Relaxed crystal structures

ZrCrSi (P-62m), relaxed in r2SCAN:
{"group": "P-62m", "cell": {"a": 6.762, "c": 3.669}, "sites": [["Zr", "3f", 0.4109, 0, 0], ["Cr", "3g", 0.7579, 0, 0.5], ["Si", "1a", 0, 0, 0], ["Si", "2d", "1/3", "2/3", 0.5]]}

ZrCrSi (P-62m), no spin, relaxed in r2SCAN:
{"group": "P-62m", "cell": {"a": 6.785, "c": 3.487}, "sites": [["Zr", "3f", 0.4021, 0, 0], ["Cr", "3g", 0.7494, 0, 0.5], ["Si", "1a", 0, 0, 0], ["Si", "2d", "1/3", "2/3", 0.5]]}

Zr2TiBe3Si3 (P-62m), relaxed in r2SCAN:
{"group": "P-62m", "cell": {"a": 6.419, "c": 3.527}, "sites": [["Ti", "1a", 0, 0, 0], ["Zr", "2c", "1/3", "2/3", 0], ["Be", "3g", 0.6655, 0, 0.5], ["Si", "3g", 0.3264, 0, 0.5]]}

Zr2TiBe3Si3 (P63/mcm), relaxed in r2SCAN:
{"group": "P6_3/mcm", "cell": {"a": 6.419, "c": 7.041}, "sites": [["Ti", "2b", 0, 0, 0], ["Zr", "4d", "1/3", "2/3", 0], ["Be", "6g", 0.6646, 0, 0.25], ["Si", "6g", 0.3258, 0, 0.25]]}

ScZr2Be3Si3 (P-62m), relaxed in r2SCAN:
{"group": "P-62m", "cell": {"a": 6.474, "c": 3.643}, "sites": [["Sc", "1a", 0, 0, 0], ["Zr", "2c", "1/3", "2/3", 0], ["Be", "3g", 0.6665, 0, 0.5], ["Si", "3g", 0.3337, 0, 0.5]]}

Sc2Zr4Be6Si3B3 (P-62m), relaxed in r2SCAN:
{"group": "P-62m", "cell": {"a": 12.391, "c": 3.583}, "sites": [["Sc", "1a", 0, 0, 0], ["Sc", "3f", 0.5095, 0, 0], ["Zr", "2c", "1/3", "2/3", 0], ["Zr", "6j", 0.32, 0.1643, 0], ["B", "3g", 0.1625, 0, 0.5], ["B", "3g", 0.6781, 0, 0.5], ["Si", "6k", 0.4974, 0.1641, 0.5], ["Be", "3g", 0.8399, 0, 0.5], ["Be", "3g", 0.3156, 0, 0.5], ["Be", "6k", 0.6683, 0.1536, 0.5]]}

Zr2Be2SiB (P-62m), relaxed in r2SCAN:
{"group": "P-62m", "cell": {"a": 12.364, "c": 3.576}, "sites": [["Zr", "1a", 0, 0, 0], ["Zr", "3f", 0.508, 0, 0], ["Zr", "2c", "1/3", "2/3", 0], ["Zr", "6j", 0.3207, 0.1643, 0], ["B", "3g", 0.1606, 0, 0.5], ["B", "3g", 0.6746, 0, 0.5], ["Si", "6k", 0.4974, 0.1641, 0.5], ["Be", "3g", 0.8386, 0, 0.5], ["Be", "3g", 0.3159, 0, 0.5], ["Be", "6k", 0.6685, 0.1542, 0.5]]}

Zr2Be2SiB (P-62m), relaxed in r2SCAN:
{"group": "P-62m", "cell": {"a": 6.177, "c": 7.19}, "sites": [["Zr", "6i", 0.3342, 0, 0.2544], ["Be", "3f", 0.6923, 0, 0], ["B", "1a", 0, 0, 0], ["Si", "2c", "1/3", "2/3", 0], ["Be", "3g", 0.6463, 0, 0.5], ["Si", "1b", 0, 0, 0.5], ["B", "2d", "1/3", "2/3", 0.5]]}

Zr3Be3Si2B (Cmcm), relaxed in r2SCAN:
{"group": "Cmcm", "cell": {"a": 10.836, "b": 6.257, "c": 7.231}, "sites": [["Zr", "4a", 0, 0, 0], ["Zr", "8e", 0.3396, 0, 0], ["B", "4c", 0, 0.6633, 0.25], ["Be", "4c", 0, 0.3548, 0.25], ["Be", "8g", 0.1537, 0.8201, 0.25], ["Si", "8g", 0.1672, 0.1658, 0.25]]}

Zr3Be3Si2B (Fdd2), relaxed in r2SCAN:
{"group": "Fdd2", "cell": {"a": 5.115, "b": 15.359, "c": 12.501}, "sites": [["Zr", "8a", 0, 0, 0.004], ["Zr", "16b", -0.0007, 0.3344, 0.9991], ["B", "8a", 0, 0, 0.5846], ["Si", "16b", -0.0012, 0.3324, 0.5844], ["Be", "8a", 0, 0, 0.4304], ["Be", "16b", 0.2299, 0.9226, 0.6614]]}
